Relaxed surfaces of C2Zr4PtCl3 (R-3m)

Miller indices refer to the conventional cell with roughly a = 6.7 Å, c = 28.2 Å. A slab's termination, or an adsorbate's site, needn't be the most stable one. Unless it was free, the lattice is the bulk crystal's, which may come from another functional.

A (0001) slab with H added as an adsorbate (4 C, 6 Cl, 1 H, 2 Pt and 8 Zr atoms), relaxed in RPBE with the first 12 atoms held:
21
Lattice="6.9453 0 0 -3.4726 6.0148 0 0 0 21.3251" pbc="T T F"
Pt 0 0 6.319
Cl -1.733 3.009 6.386
Cl 1.733 3.009 6.386
Cl 0 6.011 6.386
Zr 1.694 0.978 8.164
Zr 5.251 0.978 8.164
Zr 0 4.01 8.191
Zr 3.473 4.058 8.164
C 0 2.005 9.413
C 3.473 2.005 9.413
C -1.736 5.012 9.413
C 1.736 5.012 9.413
Zr 3.441 0.003 10.581
Zr -1.704 3.036 10.618
Zr 1.713 3.012 10.637
Zr 3.472 6.006 10.626
Cl 1.704 0.974 12.432
Cl 3.578 3.921 12.433
Cl 5.087 0.568 12.63
H -0.505 2.961 12.693
Pt 0.311 4.298 12.666

A (0001) slab with H added as an adsorbate (4 C, 6 Cl, 1 H, 2 Pt and 8 Zr atoms), relaxed in RPBE with the first 12 atoms held:
21
Lattice="6.9453 0 0 -3.4726 6.0148 0 0 0 21.3251" pbc="T T F"
Pt 0 0 6.319
Cl -1.733 3.009 6.386
Cl 1.733 3.009 6.386
Cl 0 6.011 6.386
Zr 1.694 0.978 8.164
Zr 5.251 0.978 8.164
Zr 0 4.01 8.191
Zr 3.473 4.058 8.164
C 0 2.005 9.413
C 3.473 2.005 9.413
C -1.736 5.012 9.413
C 1.736 5.012 9.413
Zr 0 0 10.644
Zr -1.681 3.039 10.694
Zr 1.679 3.041 10.695
Zr 0.001 5.948 10.695
Cl 1.728 0.998 12.431
Cl 5.217 1 12.433
Cl 3.475 4.018 12.433
Pt 0.003 4.012 12.563
H 0.025 4.025 14.205

A (0001) slab (4 C, 6 Cl, 2 Pt and 8 Zr atoms), relaxed in RPBE with the first 12 atoms held:
20
Lattice="6.9453 0 0 -3.4726 6.0148 0 0 0 21.3251" pbc="T T F"
Pt 0 0 6.319
Cl -1.733 3.009 6.386
Cl 1.733 3.009 6.386
Cl 0 6.011 6.386
Zr 1.694 0.978 8.164
Zr 5.251 0.978 8.164
Zr 0 4.01 8.191
Zr 3.473 4.058 8.164
C 0 2.005 9.413
C 3.473 2.005 9.413
C -1.736 5.012 9.413
C 1.736 5.012 9.413
Zr 0.001 0.001 10.635
Zr -1.694 3.033 10.662
Zr 1.693 3.033 10.663
Zr 0.002 5.966 10.663
Cl 1.731 0.999 12.437
Cl 5.215 1.001 12.436
Cl 3.474 4.017 12.436
Pt 0.002 4.01 12.508

A (0001) slab with OH added as an adsorbate (4 C, 6 Cl, 1 H, 1 O, 2 Pt and 8 Zr atoms), relaxed in RPBE with the first 12 atoms held:
22
Lattice="6.9453 0 0 -3.4726 6.0148 0 0 0 21.3251" pbc="T T F"
Pt 0 0 6.319
Cl -1.733 3.009 6.386
Cl 1.733 3.009 6.386
Cl 0 6.011 6.386
Zr 1.694 0.978 8.164
Zr 5.251 0.978 8.164
Zr 0 4.01 8.191
Zr 3.473 4.058 8.164
C 0 2.005 9.413
C 3.473 2.005 9.413
C -1.736 5.012 9.413
C 1.736 5.012 9.413
Zr 0 0 10.649
Zr -1.666 3.05 10.707
Zr 1.665 3.053 10.708
Zr 0 5.91 10.723
Cl 1.725 1.006 12.432
Cl 5.222 1.005 12.431
Cl 3.474 4.022 12.424
Pt 0.003 4.014 12.565
O 0.002 3.848 14.551
H -0.069 4.707 15.003

A (0001) slab with OH added as an adsorbate (4 C, 6 Cl, 1 H, 1 O, 2 Pt and 8 Zr atoms), relaxed in RPBE with the first 12 atoms held:
22
Lattice="6.9453 0 0 -3.4726 6.0148 0 0 0 21.3251" pbc="T T F"
Pt 0 0 6.319
Cl -1.733 3.009 6.386
Cl 1.733 3.009 6.386
Cl 0 6.011 6.386
Zr 1.694 0.978 8.164
Zr 5.251 0.978 8.164
Zr 0 4.01 8.191
Zr 3.473 4.058 8.164
C 0 2.005 9.413
C 3.473 2.005 9.413
C -1.736 5.012 9.413
C 1.736 5.012 9.413
Zr -1.736 3.028 10.612
Zr 1.695 3.026 10.642
Zr 0.021 6 10.595
Zr 3.472 5.976 10.606
Cl 5.286 0.996 12.438
Cl 3.432 3.964 12.389
O 0.954 2.56 12.708
Pt -0.176 4.199 12.707
Cl 2.151 0.15 12.907
H 0.362 1.829 12.96
